Relaxed structures from a DFT study of a Si dangling bond (backed by two N and one O) near the interface of SiO2 on Si3N4

They can include metastable forms and reference structures, such as a clean host or a free molecule. Learned potentials proposed many of the starting structures, and made any amorphous part.

A periodic cell (H21N162O150Si194, net moment 1 μB), relaxed in HSE06:
527
Lattice="11.3 11.3 0 -11.3 11.3 0 0.0291 0.0511 25.4063" pbc="T T T"
O -4.997 10.146 0.138
O 6.303 10.15 0.142
Si -4.432 8.627 0.243
Si 6.866 8.63 0.245
Si -8.082 9.73 0.31
Si 3.217 9.734 0.31
O -0.795 10.587 0.312
O 10.497 10.591 0.329
O -2.288 5.9 0.361
N 1.795 6.477 0.354
N -0.58 7.87 0.436
O -2.289 17.201 0.366
N 1.791 17.776 0.354
N -0.582 19.174 0.439
Si -1.666 2.258 0.7
Si -1.641 13.584 0.676
O 4.995 5.928 0.798
N -7.106 8.37 0.815
N 4.195 8.374 0.814
O 5 17.221 0.793
N 1.679 9.271 0.88
N 1.679 20.57 0.881
O -0.218 2.955 0.952
O -0.192 14.29 0.976
Si 1.154 2.033 1.066
N -7.521 11.147 1.089
N 3.779 11.149 1.092
Si 1.165 13.341 1.076
Si -5.174 16.106 1.09
Si 6.134 16.1 1.085
N -3 3.101 1.299
Si 3.481 3.84 1.333
Si -5.788 10.916 1.282
Si 5.51 10.914 1.288
N -2.99 14.41 1.291
Si 3.486 15.142 1.336
Si -1.289 6.618 1.411
Si -1.29 17.922 1.414
N -5.029 12.345 1.612
N 6.27 12.34 1.628
O 2.57 13.85 1.697
O -8.743 13.851 1.683
N -6.209 14.821 1.73
N 5.096 14.819 1.73
N -4.672 7.967 1.829
N 6.627 7.97 1.83
N -2.031 12.179 1.805
N 9.266 12.178 1.832
Si -0.673 11.137 1.866
Si 10.623 11.134 1.886
N -0.095 5.514 2.009
Si 1.524 6.14 1.975
N -0.095 16.822 2.015
Si 1.526 17.442 1.976
Si -3.518 12.908 2.056
Si 7.777 12.902 2.083
N 0.68 0.888 2.217
N 0.68 12.192 2.215
N 2.716 4.971 2.343
N 2.716 16.272 2.344
N -4.184 5.288 2.431
Si -6.264 8.423 2.376
Si 5.033 8.422 2.376
N -4.188 16.59 2.434
Si 1.304 9.2 2.575
Si 1.307 20.5 2.577
Si -5.774 13.46 2.721
Si 5.521 13.461 2.729
Si -3.263 3.898 2.809
N -0.317 9.783 2.845
N -6.091 10.063 2.799
N 5.204 10.06 2.804
Si -3.261 15.204 2.805
N -2.149 7.113 2.897
H -1.03 9.068 2.934
Si -7.54 11.025 2.884
Si 3.756 11.025 2.887
N -2.151 18.415 2.9
H -1.024 20.361 2.946
N -0.314 21.079 2.856
Si -3.904 6.928 2.953
Si -3.905 18.231 2.955
N 1.472 7.551 3.082
N 1.477 18.851 3.084
N -4.214 13.849 3.402
N 7.077 13.851 3.418
Si -0.32 4.621 3.461
H 3.623 6.89 3.468
N -8.913 10.189 3.512
N 2.383 10.189 3.512
Si -0.319 15.924 3.462
H 3.614 18.207 3.471
N -6.987 12.571 3.631
N 4.309 12.569 3.637
N 0.876 3.426 3.743
N -1.808 3.85 3.744
N -6.895 7.493 3.688
N 4.403 7.49 3.687
N 0.874 14.727 3.746
N -1.808 15.154 3.742
Si 0.71 1.695 3.829
Si 0.705 12.996 3.83
Si 2.379 4.241 3.85
Si 2.379 15.541 3.851
H -1.566 1.883 4.105
H -1.574 13.182 4.104
N -0.834 1.282 4.447
N -0.84 12.581 4.443
Si -1.647 6.719 4.532
Si -1.647 18.021 4.534
N -0.141 5.999 4.646
N -4.478 7.381 4.577
N 6.822 7.384 4.579
N -0.141 17.301 4.648
N 2.412 5.667 4.733
Si 1.342 6.92 4.726
N 2.411 16.967 4.734
Si 1.343 18.221 4.728
N -9.337 12.442 4.9
N 1.957 12.442 4.902
N 3.43 3.525 4.994
N 3.429 14.825 4.995
N -2.866 5.557 5.109
Si -9.406 10.718 5.098
Si 1.89 10.718 5.098
Si -7.773 13.162 5.103
Si 3.522 13.162 5.105
N -2.866 16.859 5.111
Si -6.059 7.206 5.157
Si 5.24 7.206 5.157
H -3.881 13.759 5.199
H 7.419 13.762 5.202
Si -2.272 4.025 5.46
Si -2.274 15.325 5.458
N 0.323 10.411 5.669
N 0.326 21.712 5.671
N -2.039 7.779 5.843
Si -1.021 11.607 5.775
Si 10.282 11.608 5.778
N -2.039 19.08 5.845
Si -3.518 6.85 5.918
Si -3.518 18.152 5.92
Si 3.308 4.988 5.959
N 4.867 5.664 6.016
N -3.239 14.013 5.958
N 8.063 14.013 5.961
Si 3.307 16.288 5.96
N 4.867 16.963 6.016
N 1.857 7.695 6.214
N -8.231 10.14 6.239
N 3.067 10.14 6.238
N 1.858 18.995 6.215
N -2.383 10.68 6.271
N 8.919 10.681 6.272
H -0.462 5.013 6.373
H -5.749 10.666 6.423
H 5.549 10.667 6.423
H -0.462 16.311 6.371
N -6.239 8.272 6.552
N 5.06 8.273 6.552
N -1.133 4.311 6.659
N -7.122 12.831 6.68
N 4.174 12.831 6.682
N -1.133 15.609 6.657
Si -7.946 8.521 6.797
Si 3.352 8.521 6.796
Si -2.01 9.083 6.89
Si -2.009 20.385 6.892
Si -7.022 11.129 6.969
Si 4.276 11.129 6.969
N -0.571 0.848 7.316
N -0.572 12.149 7.313
N 2.284 5.167 7.371
N -4.3 6.553 7.392
Si 0.35 10.637 7.376
N 2.284 16.467 7.372
Si -5.508 16.57 7.428
Si 5.792 16.57 7.428
N -4.301 17.855 7.393
Si 0.352 21.937 7.378
Si -3.833 13.788 7.548
Si 7.468 13.788 7.55
N -5.238 14.842 7.648
N 6.062 14.841 7.648
Si 1.833 6.789 7.741
N -3.61 9.16 7.732
N 7.689 9.161 7.732
Si -3.324 10.893 7.743
Si 7.976 10.895 7.743
Si 1.833 18.089 7.742
Si -4.976 8.133 7.846
Si 6.323 8.134 7.846
N -0.545 9.281 7.946
N -4.507 12.169 7.913
N 6.793 12.169 7.913
N -0.544 20.582 7.947
N -9.671 11.507 8.138
N 1.628 11.506 8.137
Si -6.623 13.844 8.083
Si 4.676 13.844 8.084
Si -1.047 3.794 8.246
Si -1.047 15.093 8.245
N 0.586 3.155 8.269
N 3.167 7.689 8.325
N 0.586 14.455 8.268
N 3.168 18.989 8.326
Si 0.531 1.492 8.408
Si 0.53 12.792 8.406
N -2.372 2.713 8.505
N -2.373 14.012 8.502
Si 1.958 4.061 8.628
Si 1.958 15.361 8.628
N -7.088 10.843 8.696
N 4.211 10.842 8.695
N 4.905 5.541 8.846
N 4.906 16.84 8.846
N 0.585 6.948 8.937
N -8.034 14.384 8.877
N 3.266 14.385 8.878
N 0.586 18.248 8.938
N -2.425 11.16 9.181
N 8.874 11.16 9.182
Si -5.639 11.669 9.231
Si 5.66 11.668 9.23
Si 0.239 8.602 9.294
Si 0.24 19.902 9.295
Si 4.301 7.014 9.436
Si -8.709 10.969 9.428
Si 2.59 10.968 9.427
Si 4.302 18.313 9.437
N -5.68 8.144 9.459
N 5.619 8.145 9.458
N -1.077 4.857 9.59
Si -1.892 12.755 9.575
Si 9.408 12.755 9.577
N -1.077 16.157 9.589
H -6.023 16.282 9.604
H 5.278 16.281 9.604
N -6.207 13.156 9.703
N 5.092 13.156 9.704
N 1.689 9.546 9.858
N 1.69 20.847 9.859
N -0.212 1.263 9.966
N -0.213 12.562 9.964
H -1.922 4.828 10.14
H -1.924 16.13 10.136
N 1.711 4.83 10.159
Si 0.249 5.739 10.2
N 1.71 16.13 10.16
Si 0.249 17.039 10.2
N -4.834 10.647 10.291
N 6.466 10.648 10.291
Si -7.737 13.594 10.41
Si 3.562 13.594 10.411
Si -3.249 11.178 10.671
Si 8.05 11.179 10.671
N -8.893 12.292 10.662
N 2.405 12.292 10.661
Si -5.427 9.136 10.837
Si 5.872 9.137 10.837
N -0.394 8.678 10.886
N -0.393 19.979 10.887
N 3.867 6.49 11.028
H -2.498 7.036 11.035
N -2.859 12.874 10.972
N 8.441 12.874 10.973
N 3.867 17.789 11.028
H -2.498 18.337 11.036
Si 2.93 5.021 11.345
Si 2.929 16.32 11.345
Si 0.651 0.855 11.366
Si 0.651 12.155 11.364
Si 1.175 9.208 11.457
Si 1.176 20.508 11.457
N -7.632 14.774 11.705
N 3.667 14.772 11.707
N -0.128 6.251 11.836
Si -1.325 7.535 11.763
N -0.128 17.551 11.836
Si -1.324 18.836 11.764
O -4.245 8.743 11.913
O 7.055 8.744 11.913
N -6.822 9.166 11.906
N 4.478 9.167 11.906
N -2.591 10.757 12.224
N 8.709 10.757 12.225
Si -7.532 7.633 12.311
Si 3.768 7.634 12.31
N -10.348 10.673 12.267
N 0.951 10.673 12.266
N 2.042 8.014 12.392
N 2.042 19.314 12.392
Si -2.215 12.469 12.482
Si 9.084 12.468 12.483
N -0.511 1.589 12.589
N -0.511 12.889 12.588
O 2.237 5.418 12.773
O 2.237 16.717 12.773
Si 1.158 6.616 12.927
O -5.697 16.036 12.933
O 5.599 16.035 12.934
Si 1.157 17.916 12.928
Si -3.855 9.935 12.992
Si 7.444 9.936 12.993
N -5.205 11.058 13.023
N 6.094 11.059 13.024
Si -6.774 14.831 13.249
N -1.689 8.162 13.314
Si -6.68 10.236 13.306
Si 4.621 10.236 13.305
Si 4.523 14.83 13.251
N -1.688 19.463 13.315
H -1.12 8.976 13.516
O -8.028 11.115 13.506
O 3.272 11.115 13.505
H -1.12 20.279 13.515
O -5.891 13.537 13.582
O 5.408 13.537 13.587
N -6.641 7.052 13.747
N 4.66 7.052 13.746
O -3.259 12.94 13.658
O 8.041 12.939 13.66
Si -9.588 10.743 13.786
Si 1.712 10.743 13.785
Si -5.291 5.96 13.91
O -3.844 6.749 13.886
Si -4.788 12.443 13.943
Si 6.512 12.443 13.946
Si -5.288 17.261 13.908
O -3.842 18.051 13.885
Si 0.118 1.878 14.129
Si 0.116 13.177 14.129
O 1.176 3.087 14.202
O 1.166 14.392 14.209
O 0.843 6.886 14.506
Si -2.888 7.938 14.513
O 0.844 18.186 14.507
Si -2.886 19.24 14.514
O 3.595 3.727 14.607
N -3.726 9.44 14.641
N 7.574 9.441 14.642
O -10.359 11.869 14.61
O 0.944 11.872 14.609
O 3.59 15.027 14.608
O 1.521 9.428 14.67
O 1.521 20.727 14.671
N -6.443 9.544 14.889
N 4.857 9.545 14.889
O -1.049 2.138 15.193
Si -6.776 7.918 15.237
Si 4.525 7.918 15.236
O -1.056 13.426 15.19
O -5.101 5.161 15.318
O -5.097 16.462 15.316
Si 2.242 3.289 15.418
Si 1.538 8.024 15.45
Si 2.238 14.592 15.422
O -4.901 11.83 15.456
O 6.4 11.829 15.458
Si 1.538 19.324 15.451
Si -5.008 10.192 15.62
Si 6.292 10.192 15.622
O 3.057 7.631 15.821
O 3.056 18.931 15.823
O -2.186 7.756 15.954
O -2.187 19.059 15.956
O -8.88 13.177 16.249
O -5.663 7.397 16.323
O 5.638 7.398 16.322
O 2.418 13.179 16.25
O 1.536 4.37 16.454
O 1.534 15.67 16.462
Si -4.965 5.968 16.708
Si -4.964 17.269 16.706
Si -1.055 1.981 16.793
O -0.792 5.796 16.83
Si -1.059 13.277 16.791
O -0.791 17.101 16.835
O 0.832 8.242 16.876
O 0.83 19.543 16.877
Si -1.998 6.789 17.231
O -5.14 9.969 17.232
O 6.16 9.967 17.233
O -2.545 12.837 17.171
O 8.757 12.846 17.168
Si -1.999 18.092 17.234
O 0.091 0.961 17.271
O -3.474 6.098 17.328
O 0.091 12.264 17.273
O -3.473 17.4 17.33
Si 0.215 4.665 17.393
Si -9.604 12.196 17.376
Si 1.696 12.197 17.376
Si 0.209 15.963 17.397
O -0.715 3.365 17.511
O -9.328 10.574 17.49
O 1.971 10.576 17.486
O -0.726 14.666 17.5
O -5.821 16.424 17.739
O 5.479 16.424 17.743
Si 1.223 9.251 18.097
Si 1.223 20.55 18.099
O -6.609 14.094 18.386
O 4.691 14.092 18.39
Si -5.458 10.768 18.612
Si 5.844 10.768 18.613
Si -3.321 13.084 18.554
Si 7.98 13.086 18.551
O -4.017 14.547 18.592
O 7.283 14.547 18.596
O -1.64 7.51 18.651
O -0.204 9.692 18.73
O -4.457 11.997 18.712
O 6.846 11.997 18.707
O -9.027 12.869 18.733
O 2.273 12.867 18.735
Si -5.489 15.211 18.736
Si 5.81 15.21 18.74
O -1.642 18.814 18.654
O -0.202 20.992 18.734
O -6.911 11.463 18.758
O 4.391 11.461 18.76
O 0.592 5.08 18.892
O 0.575 16.368 18.902
Si -7.464 12.94 19.136
Si 3.836 12.938 19.138
O 2.099 8.401 19.191
O 2.095 19.694 19.193
Si -1.32 8.84 19.541
Si -1.319 20.143 19.545
O -2.25 12.798 19.719
O 9.054 12.795 19.713
O -2.737 9.569 19.775
O 8.565 9.575 19.778
O -5.261 9.83 19.924
O 6.042 9.834 19.927
O 3.841 6.568 20.213
O -5.551 15.932 20.173
O 5.745 15.927 20.178
O 3.832 17.858 20.217
Si 0.741 4.965 20.493
Si 2.506 7.47 20.475
Si 0.732 16.255 20.502
Si 2.499 18.762 20.478
O 1.845 3.808 20.724
O -7.375 13.403 20.679
O 3.922 13.398 20.682
O 1.84 15.101 20.727
O 1.316 6.435 20.911
Si -3.93 9.833 20.853
Si 7.373 9.839 20.857
O 1.307 17.729 20.914
O -0.693 8.739 21.046
Si 4.844 5.614 21.08
Si 4.837 16.907 21.085
O -0.695 20.043 21.052
Si -2.334 12.279 21.248
Si 8.971 12.285 21.245
O -0.642 4.54 21.282
O -0.645 15.825 21.301
Si 3.137 3.24 21.51
O -3.636 11.314 21.494
O 7.668 11.321 21.496
Si 3.131 14.533 21.514
O -1.065 11.35 21.608
O 10.239 11.356 21.611
O 2.87 8.452 21.722
O 2.865 19.745 21.723
O -2.332 2.402 22.035
O 4 4.539 21.956
O -5.513 6.527 21.986
O 5.795 6.532 21.983
O -4.039 8.702 22.006
O 7.268 8.707 22.01
O -2.34 13.69 22.046
O 3.994 15.831 21.961
Si -0.465 9.947 22.135
Si -0.464 21.253 22.139
O -10.186 10.257 22.37
O 1.111 10.256 22.37
Si -1.256 3.55 22.454
Si -1.265 14.836 22.472
O -8.638 13.765 22.82
O 2.649 13.757 22.82
Si -4.494 7.398 22.877
Si 6.81 7.401 22.879
O -0.013 2.688 22.998
Si -9.119 9.2 22.967
Si 2.183 9.203 22.967
O -0.028 13.976 23.032
O -3.214 6.484 23.279
O -3.212 17.783 23.285
O -1.175 9.446 23.493
O -1.171 20.761 23.501
Si 1.407 2.946 23.683
O -1.974 4.329 23.683
Si 1.403 14.242 23.692
O -1.988 15.617 23.696
O 1.453 4.623 23.754
O 1.273 8.145 23.799
O 1.451 15.92 23.754
O 1.269 19.446 23.8
O 3.674 6.547 24.016
O 3.672 17.845 24.017
O -8.086 9.822 24.064
O 3.213 9.828 24.064
Si -2.967 5.362 24.435
N -5.19 7.785 24.395
N 6.111 7.788 24.395
Si -2.972 16.662 24.443
Si 2.538 5.508 24.59
Si 2.535 16.805 24.591
H 9.542 13.13 24.733
O 1.499 1.896 24.913
O 1.506 13.198 24.926
O -4.374 4.764 25.022
O -4.382 16.07 25.028
Si -6.595 7.165 25.14
Si 4.705 7.169 25.139
Si -1.342 9.266 25.085
Si -1.343 20.572 25.091
O 3.351 4.241 25.192
O 3.347 15.539 25.195
Si 1.075 7.994 25.39
O -2.859 8.887 25.358
O 8.439 8.888 25.357
Si 1.072 19.294 25.391
